Relaxed structures: Mo3Hf on amorphous SiO2

The learned potential PET-MAD made the oxide and the electrode by melting and quenching. DFT then relaxed the atoms toward forces of 0.1 eV/Å.

A periodic stack of oxide and electrode (Hf18Mo52O68Si34), relaxed in r2SCAN:
172
Lattice="10.5 0 0 0 10.5 0 0 0 25.9646" pbc="T T T"
Si 1.965 7.455 0.059
O 3.569 7.792 0.069
O 1.554 5.876 0.174
O 7.945 3.623 0.357
O 8.446 9.153 0.506
O 6.16 7.83 0.693
Si 4.767 8.708 0.681
Si 2.475 2.561 0.799
O 6.101 1.824 1.126
O 1.269 8.474 1.115
Si 7.507 8.3 1.521
O 1.662 1.439 1.632
Si 7.435 2.635 1.569
O 3.126 3.62 1.84
O 8.602 1.56 1.962
O 4.341 9.131 2.188
O 8.443 7.18 2.267
Si 0.875 8.885 2.651
O 6.881 9.165 2.738
O 9.93 9.697 2.651
O 6.984 3.51 2.898
Si 9.29 0.638 3.135
Si 1.581 1.128 3.228
O 1.857 10.018 3.344
O 0.963 7.429 3.372
Si 5.393 9.458 3.373
Si 3.052 3.674 3.458
O 5.604 0.516 3.806
O 0.07 1.45 3.751
O 2.051 4.883 3.856
Si 8.469 6.933 3.896
O 2.541 2.203 3.976
O 4.565 3.822 4.04
O 6.855 6.852 4.25
O 8.236 0.49 4.324
Si 6.14 3.584 4.281
Si 1.744 6.408 4.392
O 9.16 5.597 4.562
O 3.188 7.012 4.661
O 4.941 8.75 4.708
Si 6.761 0.7 4.945
O 9.233 7.915 4.977
O 6.588 2.316 5.242
O 6.525 4.641 5.48
Si 6.531 6.273 5.723
O 0.874 6.362 5.763
Si 3.919 8.005 5.765
Si 9.612 6.481 6.021
O 6.585 10.323 6.241
O 5.112 6.777 6.319
O 7.797 6.6 6.68
Mo 10.473 1.621 6.75
Mo 0.395 9.789 6.992
Hf 7.306 3.167 7.257
Mo 2.728 9.123 7.736
Hf 3.712 3.642 7.884
Mo 10.245 3.744 7.958
Hf 1.114 6.734 8.005
Mo 8.914 8.365 8.003
Hf 6.268 9.854 8.151
Hf 4.378 6.919 8.39
Mo 8.499 5.494 8.477
Mo 8.996 0.961 8.667
Hf 1.673 1.684 9.076
Mo 5.492 2.02 9.066
Mo 5.743 4.637 9.572
Mo 6.898 7.287 9.699
Hf 0.598 9.393 9.656
Mo 3.858 10.262 9.761
Mo 8.047 3.084 9.939
Mo 2.493 4.77 9.916
Mo 10.357 4.123 10.34
Mo 9.683 6.928 10.438
Mo 8.435 9.226 10.438
Mo 2.64 7.907 10.482
Mo 3.794 2.667 10.874
Hf 6.773 0.818 11.059
Mo 9.959 0.985 11.088
Mo 5.498 8.72 11.151
Mo 7.575 5.212 11.344
Mo 4.549 6.211 11.3
Mo 2.241 0.214 11.708
Mo 1.358 6.155 11.746
Mo 1.385 3.014 12.068
Mo 5.786 3.418 12.338
Mo 7.625 7.696 12.441
Mo 8.681 2.693 12.529
Mo 4.552 0.24 12.69
Hf 0.202 8.636 12.705
Hf 9.595 5.629 13.149
Mo 3.35 7.785 13.12
Mo 8.358 10.244 13.319
Hf 3.184 4.875 13.399
Mo 0.422 0.992 13.519
Mo 3.192 2.095 13.917
Mo 6.432 1.435 14.081
Hf 5.972 6.003 14.083
Mo 5.693 8.917 14.189
Mo 0.592 3.723 14.38
Mo 2.553 9.763 14.404
Mo 7.835 3.988 14.555
Mo 8.464 7.524 14.916
Mo 1.056 6.924 15.065
Mo 9.064 1.776 15.251
Mo 5.007 3.531 15.29
Mo 10.339 9.608 15.47
Mo 3.661 7.308 15.635
Mo 4.598 0.16 15.852
Mo 7.573 9.977 15.858
Mo 2.405 4.445 16.12
Hf 1.365 1.574 16.163
Hf 9.913 4.661 16.547
Mo 7.184 5.224 16.643
Hf 6.046 7.865 16.837
Hf 6.787 2.23 16.919
Mo 3.814 2.17 17.03
Mo 4.897 5.227 17.179
Hf 2.339 9.292 17.178
Mo 9.384 0.415 17.308
Mo 1.766 6.402 17.311
Hf 9.559 7.717 17.319
O 3.011 9.754 19.528
O 3.104 2.114 19.726
O 4.431 4.644 19.787
O 7.559 0.413 19.993
O 4.777 7.399 19.988
O 9.577 9.065 20.155
Si 4.218 8.903 20.342
Si 2.607 0.682 20.357
O 5.573 2.334 20.416
O 1.002 0.528 20.523
Si 4.165 3.154 20.471
O 5.266 10.144 20.487
Si 6.231 0.921 20.803
Si 4.691 5.952 20.787
Si 8.26 9.759 20.906
Si 0.064 9.914 21.217
O 7.175 8.772 21.609
O 5.997 5.553 21.719
O 3.404 5.965 21.798
O 3.563 8.647 21.811
O 3.29 0.669 21.852
O 9.258 0.052 21.968
O 3.601 3.43 21.978
O 6.823 1.11 22.313
O 0.829 8.992 22.281
Si 3.683 9.904 22.829
Si 3.334 4.764 22.904
Si 6.488 8.705 23.114
O 5.244 9.778 23.308
Si 6.001 5.721 23.373
O 5.803 7.316 23.513
O 8.122 2.991 23.718
O 1.94 4.768 23.72
Si 7.218 1.653 23.79
O 4.641 4.962 23.884
Si 1.092 9.166 23.877
O 7.802 8.827 24.023
O 2.539 9.946 23.988
O 7.313 5.303 24.244
O 5.787 1.856 24.52
O 1.372 7.738 24.539
O 10.291 9.792 24.616
O 8.086 0.715 24.788
Si 8.359 4.166 24.822
O 9.92 4.695 24.832
Si 8.704 9.743 24.991
Si 1.05 4.699 25.104
O 1.425 3.284 25.783
Si 5.161 1.268 25.895
O 3.662 1.854 25.944
O 5.091 10.139 25.921

A periodic stack of oxide and electrode (Hf18Mo52O68Si34), relaxed in r2SCAN:
172
Lattice="10.5 0 0 0 10.5 0 0 0 27.2349" pbc="T T T"
O 1.416 6.158 0.132
O 2.897 3.998 0.573
Si 6.95 8.252 0.827
O 5.53 8.999 0.784
O 10.255 7.934 1.137
O 8.107 9.336 1.122
Si 4.469 10.128 1.22
Si 0.657 6.639 1.475
O 10.324 0.078 1.81
O 1.928 1.785 1.832
Si 9.524 9.178 1.883
O 3.233 9.3 1.883
Si 2.71 3.221 2.005
O 10.277 5.385 2.04
O 6.882 7.085 1.985
O 5.193 0.745 2.14
Si 0.574 1.274 2.607
O 1.728 7.166 2.583
O 10.179 2.651 2.743
O 4.324 6.988 2.7
O 4.095 2.964 2.787
Si 3.062 8.013 2.846
O 1.808 4.131 2.997
Si 0.188 4.176 3.072
Si 5.814 7.385 3.156
Si 4.896 1.699 3.419
O 9.232 8.763 3.413
O 5.945 9.028 3.495
O 0.965 0.612 4.041
O 6.176 2.286 4.221
O 3.08 8.636 4.335
O 3.996 0.772 4.429
O 10.178 4.612 4.525
O 7.539 4.577 4.695
O 6.142 7.046 4.742
Si 9.162 8.485 4.995
Si 6.28 8.671 5.061
O 9.088 6.882 5.222
Si 3.592 9.908 5.181
Si 8.905 5.267 5.266
Si 6.844 3.232 5.389
Si 0.789 0.152 5.6
O 7.736 9.089 5.58
O 10.384 9.279 5.681
O 5.031 9.354 5.896
O 8.107 2.47 6.125
O 2.318 10.197 6.159
O 0.296 1.363 6.46
O 5.818 3.603 6.57
O 8.982 4.831 6.843
Si 8.784 3.113 7.513
Mo 4.83 8.866 8.009
Mo 0.467 2.082 8.33
Mo 2.679 9.494 8.486
Hf 5.903 3.421 8.575
Hf 8.513 5.595 8.782
Mo 5.054 0.655 9.073
Mo 2.869 2.231 9.203
Hf 8.006 10.327 9.315
Mo 1.245 4.707 9.449
Mo 5.707 6.574 9.367
Mo 3.166 7.135 9.525
Mo 10.209 8.03 9.454
Mo 9.092 3.057 9.927
Mo 0.28 0.332 9.98
Mo 3.714 4.767 10.284
Mo 7.555 7.629 10.573
Mo 5.071 9.222 10.621
Mo 2.754 0.347 10.812
Mo 6.783 1.506 10.945
Mo 1.597 8.278 11.012
Hf 6.794 4.662 11.322
Mo 4.408 2.261 11.408
Hf 10.023 5.763 11.443
Hf 1.22 2.979 11.532
Mo 9.436 8.81 11.723
Mo 9.041 1.066 11.954
Mo 2.348 5.98 12.074
Mo 5.148 6.955 12.15
Mo 6.763 9.714 12.352
Mo 0.816 10.429 12.729
Mo 8.754 3.414 12.922
Mo 4.154 4.181 12.86
Mo 8.078 7.07 13.215
Hf 3.546 9.283 13.166
Mo 2.827 1.698 13.652
Hf 6.088 1.883 13.789
Hf 0.758 7.523 13.957
Mo 1.623 4.324 14.112
Mo 10.468 1.986 14.227
Mo 3.748 6.376 14.304
Hf 6.537 5.075 14.455
Hf 8.904 9.83 14.495
Hf 6.005 8.386 14.903
Mo 1.383 10.365 15.192
Hf 9.754 4.923 15.263
Mo 3.914 3.627 15.491
Mo 4.055 0.584 15.588
Mo 8.329 2.547 15.591
Mo 8.323 7.181 15.842
Mo 3.154 8.442 15.815
Mo 1.967 5.836 16.279
Mo 6.8 0.687 16.649
Mo 0.402 8.369 16.639
Hf 1.376 2.579 16.674
Mo 6.149 3.277 16.706
Mo 4.943 6.3 16.728
Mo 9.813 0.665 17.018
Mo 7.745 5.149 17.366
Mo 8.179 9.154 17.388
Mo 5.037 9.472 17.602
Mo 2.174 10.371 17.73
Mo 3.488 4.454 17.818
Hf 10.279 6.177 17.997
Mo 4.145 1.784 18.144
Mo 6.455 7.457 18.221
Hf 8.752 2.833 18.405
Hf 2.877 7.656 18.36
Mo 0.174 9.463 18.79
Mo 6.311 1.231 19.044
Hf 5.745 4.239 19.258
O 10.317 3.384 20.068
Si 3.84 2.346 20.552
O 6.199 10.454 20.624
O 5.968 5.921 20.883
O 2.325 2.797 21.094
O 10.471 8.732 21.051
O 0.322 0.966 21.226
Si 0.789 2.513 21.198
O 0.059 6.014 21.234
O 4.741 3.796 21.299
Si 9.955 4.487 21.287
O 8.368 4.582 21.439
O 8.264 7.175 21.674
O 4.235 1.338 21.81
Si 7.387 5.826 21.76
Si 9.883 7.385 21.816
Si 5.319 0.14 21.935
Si 0.29 10.071 22.029
Si 5.137 5.079 22.173
O 0.207 3.542 22.37
O 4.384 9.337 22.412
O 1.7 9.774 22.724
O 9.442 10.05 22.943
O 6.536 5.254 23.05
O 3.967 5.684 23.07
O 6.341 0.494 23.178
O 10.152 7.657 23.414
Si 3.101 9.303 23.408
O 2.866 7.808 24.014
Si 9.243 8.873 24.073
O 7.782 8.198 24.197
O 0.091 1.692 24.377
Si 3.834 6.582 24.438
O 3.38 10.27 24.648
Si 6.437 0.659 24.768
O 5.283 7.224 24.823
O 7.936 1.189 25.199
O 5.196 1.583 25.309
Si 6.543 8.145 25.252
Si 9.528 0.887 25.4
O 9.68 9.73 25.396
O 6.158 9.702 25.453
O 3.214 5.609 25.591
Si 3.743 0.927 25.693
O 2.488 1.942 25.671
Si 0.931 2.364 25.659
O 1.052 3.973 25.899
O 7.146 7.544 26.629
O 10.321 1.614 26.673
Si 2.171 4.917 26.652
O 3.838 0.334 27.171

A periodic stack of oxide and electrode (Hf18Mo52O68Si34), relaxed in r2SCAN:
172
Lattice="10.5 0 0 0 10.5 0 0 0 27.3005" pbc="T T T"
Si 2.666 5.442 0.15
Si 1.272 9.613 0.32
O 0.335 2.142 0.395
Si 0.002 6.754 0.535
O 1.113 5.568 0.643
O 0.73 8.171 0.738
O 5.974 8.615 1.146
Si 3.705 2.983 1.335
O 3.545 4.611 1.251
O 1.325 0.057 1.631
O 9.292 6.725 1.607
Si 0.987 1.632 1.805
O 2.356 2.442 2.054
O 4.966 2.449 2.207
O 6.693 0.408 2.364
Si 6.438 9.294 2.538
O 10.445 1.824 3.042
Si 8.979 7.391 3.046
O 7.861 8.587 2.984
Si 6.015 1.662 3.164
O 5.149 9.142 3.574
O 10.463 7.695 3.698
O 7.07 2.766 3.753
O 8.336 6.213 3.953
O 10.027 4.132 4.208
O 2.975 0.439 4.422
O 5.431 0.962 4.516
Si 10.326 2.561 4.478
O 2.03 5.886 4.514
Si 4.425 10.176 4.634
Si 0.9 7.03 4.883
Si 9.197 5.304 4.96
O 1.24 2.35 5.224
Si 7.535 2.954 5.294
O 8.977 2.09 5.4
O 4.254 4.29 5.538
O 1.707 8.214 5.613
Si 2.456 1.376 5.679
Si 3.098 5.423 5.724
O 8.029 4.489 5.783
O 10.225 6.243 5.793
O 3.889 6.816 6.079
O 4.174 9.428 6.089
O 6.346 2.807 6.363
O 3.763 1.991 6.462
Si 3.037 8.112 6.646
O 1.898 0.441 6.866
Si 4.734 3.335 6.885
O 2.146 4.892 6.912
Mo 8.977 1.378 7.999
Hf 7.455 4.594 8.022
Hf 3.565 10.37 8.169
Mo 0.601 0.793 8.41
Hf 1.909 5.22 8.837
Mo 9.749 6.158 8.765
Mo 1.96 8.168 8.904
Mo 9.728 9.187 9.021
Hf 6.907 10.136 9.077
Hf 4.504 7.055 9.282
Mo 7.465 7.052 9.339
Mo 9.77 3.319 9.435
Mo 4.983 4.342 9.364
Mo 7.351 2.539 9.843
Mo 4.624 1.839 9.955
Hf 1.546 2.447 10.644
Hf 1.824 9.998 10.736
Mo 10.205 7.404 10.798
Mo 4.72 9.366 10.751
Mo 9.447 0.35 10.878
Mo 8.085 5.325 11.08
Mo 3.271 4.676 11.421
Mo 0.454 4.976 11.386
Mo 2.488 7.178 11.362
Mo 6.761 0.825 11.588
Hf 7.537 8.55 11.576
Mo 5.975 3.623 11.714
Mo 3.9 1.477 12.285
Hf 9.05 2.762 12.45
Hf 5.165 6.698 12.478
Hf 0.89 0.724 13.127
Mo 0.442 8.366 13.112
Mo 2.973 9.145 13.176
Mo 5.425 9.892 13.409
Mo 1.741 3.382 13.546
Mo 8.699 7.006 13.481
Mo 6.245 2.024 13.847
Mo 4.345 4.091 13.788
Mo 7.101 4.808 13.84
Mo 10.188 5.083 13.811
Mo 2.427 6.068 14.028
Hf 8.522 10.426 14.001
Mo 6.64 7.963 14.674
Hf 3.459 1.229 15.07
Mo 0.344 2.134 15.35
Mo 0.423 7.337 15.409
Mo 8.272 2.87 15.461
Mo 3.829 8.486 15.455
Mo 5.081 6.066 15.74
Mo 1.118 9.943 15.679
Mo 8.222 5.663 15.938
Mo 5.741 3.451 16.025
Mo 2.967 3.877 16.133
Hf 6.31 0.328 16.233
Mo 8.82 8.51 16.217
Mo 0.494 4.57 16.286
Mo 2.424 6.462 16.924
Hf 9.284 0.676 17.173
Mo 6.642 8.037 17.323
Mo 3.809 10.026 17.441
Hf 1.783 1.629 17.707
Mo 1.651 8.801 17.729
Mo 4.45 2.096 18.036
Mo 9.431 3.558 17.988
Mo 6.79 5.426 18.035
Hf 9.695 6.619 18.013
Mo 7.013 2.821 18.147
Mo 4.442 7.282 18.125
Mo 4.439 4.755 18.354
Hf 1.742 4.633 18.858
O 5.891 2.181 19.813
Si 9.4 1.142 19.943
O 10.127 2.724 20.305
O 10.476 0.063 20.715
O 0.23 7.758 20.862
O 8.089 1.225 20.98
Si 6.485 1.483 21.14
O 0.794 5 21.063
O 5.693 0.07 21.388
Si 10.435 3.608 21.607
Si 0.008 9.244 21.634
Si 0.782 6.519 21.794
O 2.258 6.901 22.334
O 9.048 9.147 22.307
O 6.225 2.352 22.535
O 9.166 4.175 22.459
O 3.935 8.934 22.6
O 0.838 2.764 22.666
O 1.257 9.271 22.709
Si 5.257 9.842 22.762
O 10.279 6.409 23.057
Si 2.534 8.322 23.11
O 6.527 8.928 23.236
Si 8.087 9.235 23.579
Si 9.544 5.13 23.737
O 4.92 0.516 23.854
Si 5.579 2.011 23.984
O 8.179 0.192 24.272
Si 0.754 2.86 24.295
O 4.543 3.142 24.515
O 0.169 4.346 24.613
O 8.283 5.609 24.623
O 2.609 8.045 24.711
O 8.65 8.197 24.661
O 10.246 1.836 25.004
O 2.155 2.467 24.958
O 6.599 1.938 25.248
Si 8.434 6.922 25.59
Si 7.523 0.695 25.671
Si 3.409 3.184 25.664
O 2.891 4.67 26.038
O 4.91 8.35 25.958
Si 3.334 8.186 26.156
O 9.801 6.657 26.395
O 6.824 9.937 26.377
Si 10.137 1.272 26.51
O 0.264 10.282 26.546
O 7.185 7.239 26.561
O 8.559 1.222 26.787
Si 6.234 8.529 26.85
O 2.728 9.468 26.938
O 3.822 2.468 27.08
O 3.169 6.933 27.16

A periodic stack of oxide and electrode (Hf18Mo52O68Si34), relaxed in r2SCAN:
172
Lattice="10.5 0 0 0 10.5 0 0 0 26.2847" pbc="T T T"
Si 7.885 4.158 0.161
Si 1.799 2.438 0.354
O 6.603 5.109 0.391
O 4.009 8.799 0.413
O 7.601 2.745 0.919
O 9.207 4.735 0.902
Si 5.155 5.48 0.989
O 8.758 9.03 1.122
O 0.453 2.734 1.218
O 3.089 2.658 1.271
O 1.206 5.205 1.609
O 5.167 6.905 1.745
Si 10.459 4.18 1.765
Si 4.014 8.029 1.856
O 4.71 4.436 2.122
O 5.484 1.934 2.191
O 2.56 7.395 2.157
Si 7.03 2.367 2.379
Si 4.211 2.931 2.384
O 10.393 7.293 2.416
Si 9.606 8.702 2.452
Si 1.3 6.505 2.582
O 0.287 9.816 2.583
O 7.98 1.235 3.067
O 4.351 9.002 3.079
O 7.027 3.645 3.445
O 10.147 4.12 3.372
O 1.712 1.277 3.596
O 8.581 8.818 3.68
O 3.695 2.833 3.916
Si 0.803 10.491 3.941
O 1.416 5.898 4.097
Si 4.959 9.264 4.54
O 5.201 0.372 4.569
Si 8.594 1.135 4.584
Si 2.452 2.181 4.724
Si 0.537 4.632 4.656
O 10.03 0.518 4.777
O 6.285 8.4 4.844
O 1.596 9.505 4.926
Si 7.298 3.479 5.028
Si 7.905 8.187 5.022
O 8.321 6.632 5.064
O 8.685 2.645 5.178
O 1.496 3.421 5.192
O 7.521 0.446 5.564
Si 6.021 0.983 5.812
O 6.099 2.608 5.755
O 3.91 9.054 5.787
O 2.789 1.176 5.999
O 10.199 5.123 5.97
O 7.479 4.606 6.142
Si 2.444 9.893 6.306
O 8.523 8.82 6.362
Si 8.681 5.803 6.473
O 5.426 0.513 7.228
Mo 4.444 9.175 7.963
Mo 1.114 5.36 8.053
Hf 7.463 3.372 8.216
Hf 8.479 8.676 8.303
Hf 3.599 1.339 8.505
Hf 0.193 1.952 8.728
Mo 2.087 9.211 8.774
Mo 7.836 6.019 8.878
Mo 6.566 0.367 9.155
Mo 5.861 7.768 9.438
Mo 0.384 7.125 9.47
Mo 2.224 3.744 9.631
Mo 9.854 4.563 9.625
Mo 3.204 7.024 9.582
Hf 5.074 4.922 9.718
Mo 5.666 2.322 10.149
Mo 1.717 0.679 10.615
Mo 8.677 1.407 10.612
Hf 10.049 9.295 10.903
Hf 4.405 9.807 10.889
Mo 7.761 3.851 11.066
Mo 7.758 6.563 11.285
Mo 7.284 9.183 11.28
Mo 0.428 3.317 11.441
Mo 2.129 8.111 11.664
Mo 3.275 2.364 11.802
Mo 5.122 7.049 11.97
Hf 2.913 5.264 12.123
Mo 0.234 6.367 12.052
Mo 5.775 4.518 12.45
Hf 6.058 1.494 12.723
Mo 0.467 1.113 12.783
Mo 8.435 10.439 13.133
Mo 3.2 0.134 13.199
Mo 8.948 4.977 13.316
Mo 8.808 2.454 13.375
Mo 0.823 9.192 13.62
Mo 6.033 9.353 13.647
Hf 8.888 7.806 13.842
Mo 1.154 3.883 13.858
Mo 3.66 8.076 13.969
Mo 4.064 2.875 14.254
Mo 1.305 6.668 14.381
Mo 6.403 6.724 14.379
Mo 4.097 5.521 14.809
Mo 1.982 1.51 15.039
Hf 6.787 4.053 15.008
Mo 4.736 0.263 15.386
Hf 9.994 0.134 15.559
Mo 7.293 1.456 15.576
Mo 9.755 2.913 15.725
Mo 9.65 5.348 15.815
Mo 7.449 9.266 15.944
Mo 2.215 9.44 15.881
Mo 1.889 4.337 16.121
Mo 5.023 8.221 16.337
Hf 10.321 7.817 16.582
Mo 7.717 6.772 16.822
Hf 4.456 2.849 16.966
Hf 2.735 6.948 17.027
Mo 5.503 5.727 17.302
Mo 6.291 0.404 17.597
Mo 1.244 1.593 17.554
Mo 0.168 4.072 17.838
Hf 7.718 3.748 17.948
Mo 9.178 1.407 18.05
Mo 8.845 9.56 18.108
Hf 3.691 10.034 18.088
Mo 0.896 9.777 18.265
O 4.023 4.278 18.412
Hf 6.349 8.072 18.786
O 8.492 2.611 19.706
Si 6.375 5.384 19.682
Si 3.82 4.269 20.015
O 3.027 2.842 20.429
O 0.27 3.716 20.374
O 2.513 5.137 20.608
O 5.202 4.689 20.72
O 6.843 6.799 20.66
Si 9.497 2.798 20.938
Si 1.773 3.727 21.031
O 10.161 1.374 21.344
O 9.254 7.55 21.328
O 0.867 9.478 21.314
Si 7.821 7.056 21.947
Si 10.375 8.396 22.104
Si 0.22 0.217 22.265
O 8.857 3.401 22.297
O 1.526 3.28 22.558
O 7.143 8.228 22.84
O 8.103 5.791 22.91
O 9.637 9.651 22.903
O 0.676 7.448 23.139
O 1.067 0.768 23.533
Si 8.876 4.492 23.498
O 2.674 5.127 23.807
Si 1.41 4.122 23.924
O 10.424 4.791 23.911
Si 6.679 8.823 24.263
O 5.223 9.625 24.267
O 3.695 7.46 24.377
Si 0.777 7.747 24.741
O 8.133 3.978 24.85
O 1.605 9.126 24.943
Si 1.053 0.131 25.041
Si 3.038 6.132 25
O 7.779 9.7 25.013
Si 4.631 8.441 25.247
O 1.654 3.34 25.301
O 6.109 7.686 25.316
O 9.781 7.952 25.312
O 1.573 6.605 25.554
O 10.069 0.092 25.679
Si 9.085 9.326 25.86
O 1.96 0.941 26.076
O 4.005 5.501 26.118

A periodic stack of oxide and electrode (Hf18Mo52O68Si34), relaxed in r2SCAN:
172
Lattice="10.5 0 0 0 10.5 0 0 0 26.8898" pbc="T T T"
Si 0.529 0.297 0.204
O 5.865 4.37 0.568
Si 0.77 5.972 0.614
O 7.449 9.91 0.592
O 1.119 1.663 0.9
Si 0.338 3.102 0.885
O 4.578 8.429 0.928
O 1.182 4.466 1.061
O 0.735 9.514 1.169
O 0.389 6.942 1.847
Si 5.838 5.286 1.896
O 7.188 6.252 1.947
O 4.416 6.068 1.966
O 9.738 3.16 2.084
Si 7.597 10.045 2.213
Si 4.118 7.649 2.285
Si 1.013 8.369 2.303
O 9.131 0.05 2.536
O 2.575 8.069 2.521
O 6.663 0.798 2.791
O 7.228 8.723 3.015
O 6.266 4.612 3.351
Si 7.493 5.754 3.51
Si 9.697 3.66 3.632
O 8.97 5.107 3.731
O 4.858 8.022 3.65
O 0.3 8.889 3.671
Si 10.072 10.336 3.841
O 0.778 0.943 3.963
Si 6.147 0.737 4.312
O 0.716 3.559 4.278
O 4.566 1.087 4.451
O 8.836 2.632 4.519
Si 6.26 8.26 4.473
O 7.158 6.86 4.635
Si 1.035 2.14 5.045
O 6.397 9.816 4.975
O 9.161 0.054 5.18
O 6.925 1.632 5.484
O 2.503 2.037 5.712
Si 8.93 1.58 5.778
Si 3.862 1.198 5.902
O 5.544 8.051 6.213
O 0.001 1.956 6.288
O 3.734 10.234 6.671
O 4.888 2.091 6.824
Si 6.538 1.588 7.166
O 8.277 1.656 7.306
Si 5.146 9.115 7.357
O 6.241 10.458 7.586
Mo 2.71 9.948 8.597
Mo 5.041 3.17 8.727
Mo 2.431 3.924 8.748
Mo 5.048 5.776 9.056
Mo 9.51 6.558 9.051
Mo 0.286 9.322 9.178
Mo 8.081 2.143 9.421
Hf 0.739 1.726 9.529
Mo 7.726 4.841 9.523
Mo 7.396 7.699 9.741
Hf 6.205 0.227 9.786
Hf 2.215 7.128 9.845
Mo 4.438 8.663 9.894
Mo 3.606 1.482 10.076
Mo 0.456 4.849 10.258
Mo 9.319 0.028 10.823
Mo 3.482 4.581 10.765
Mo 6.093 3.492 10.97
Mo 9.319 3.131 11.318
Mo 5.692 6.404 11.327
Hf 2.039 10.056 11.439
Hf 10.207 7.804 11.486
Mo 8.332 5.641 11.794
Mo 7.505 8.699 11.928
Hf 1.932 2.756 12.304
Mo 4.588 1.874 12.402
Mo 1.147 5.542 12.504
Mo 3.142 7.449 12.533
Mo 5.077 9.52 12.451
Hf 7.423 1.247 12.562
Mo 10.406 0.902 13.09
Mo 4.173 4.939 13.251
Mo 9.841 3.828 13.749
Hf 6.784 3.935 13.753
Mo 6.322 6.99 13.752
Mo 1.224 8.544 13.992
Mo 2.943 0.289 14.158
Hf 9.223 6.588 14.188
Hf 8.334 9.523 14.42
Mo 5.525 10.493 14.718
Mo 3.884 2.806 14.813
Mo 4.292 8.082 14.896
Mo 1.348 2.508 15.074
Hf 2.035 5.819 15.152
Mo 8.812 2.033 15.282
Mo 0.32 10.496 15.544
Mo 5.067 5.274 15.737
Mo 7.796 4.873 16.157
Mo 10.27 4.475 16.262
Mo 2.265 8.71 16.293
Mo 9.999 7.768 16.466
Hf 6.908 7.545 16.605
Hf 5.96 2.279 16.808
Mo 2.931 0.754 16.87
Mo 8.27 0.16 17.054
Mo 0.306 1.925 17.345
Mo 3.966 6.782 17.261
Hf 2.902 3.68 17.475
Mo 5.496 9.724 17.484
Mo 1.143 6.38 17.877
Mo 0.281 9.698 17.922
Mo 8.422 2.945 18.22
Hf 5.907 5.077 18.488
Hf 8.937 6.005 18.564
Si 0.46 4.114 18.722
Mo 4.332 1.012 18.751
Hf 3.015 8.853 19.039
Mo 8.316 8.974 18.98
Mo 5.966 8.094 19.282
Mo 9.606 1.273 19.483
O 1.86 3.416 19.679
O 7.67 4.485 19.671
O 2.101 7.038 19.704
Hf 6.973 0.546 19.916
O 5.987 6.112 20.431
O 10.374 2.312 20.996
Si 1.44 2.629 21.08
Si 7.215 5.25 21.074
O 2.196 1.152 21.248
Si 1.904 7.182 21.298
O 2.297 8.852 21.283
O 8.567 6.071 21.429
Si 9.024 9.643 21.427
O 0.443 6.967 21.929
O 0.063 10.15 21.908
O 2.927 6.128 21.995
Si 1.665 10.269 21.962
O 7.952 0.366 22.121
O 1.817 3.664 22.289
O 6.814 4.295 22.297
Si 9.423 6.956 22.51
O 8.803 8.436 22.537
O 4.306 3.898 22.823
Si 2.899 4.727 22.864
O 6.299 1.952 23.298
Si 5.808 3.524 23.324
O 2.312 10.287 23.428
Si 7.63 1.025 23.615
O 9.321 6.328 23.983
O 8.847 1.944 24.214
O 2.504 5.261 24.356
O 1.942 7.938 24.541
O 5.876 4.024 24.839
Si 2.307 9.518 24.843
O 7.461 10.405 24.776
Si 2.648 6.618 25.235
Si 8.874 6.546 25.542
O 4.2 6.956 25.507
O 3.748 9.538 25.57
O 6.159 8.474 25.716
O 1.274 10.354 25.734
Si 9.04 2.144 25.83
O 8.653 8.143 25.8
O 7.628 5.568 25.857
Si 7.505 9.291 25.986
Si 6.801 4.207 26.152
Si 4.663 8.351 26.211
O 7.658 2.832 26.348
O 10.191 3.189 26.274
O 9.529 0.744 26.55
O 10.051 6.002 26.473
O 2.055 6.532 26.723
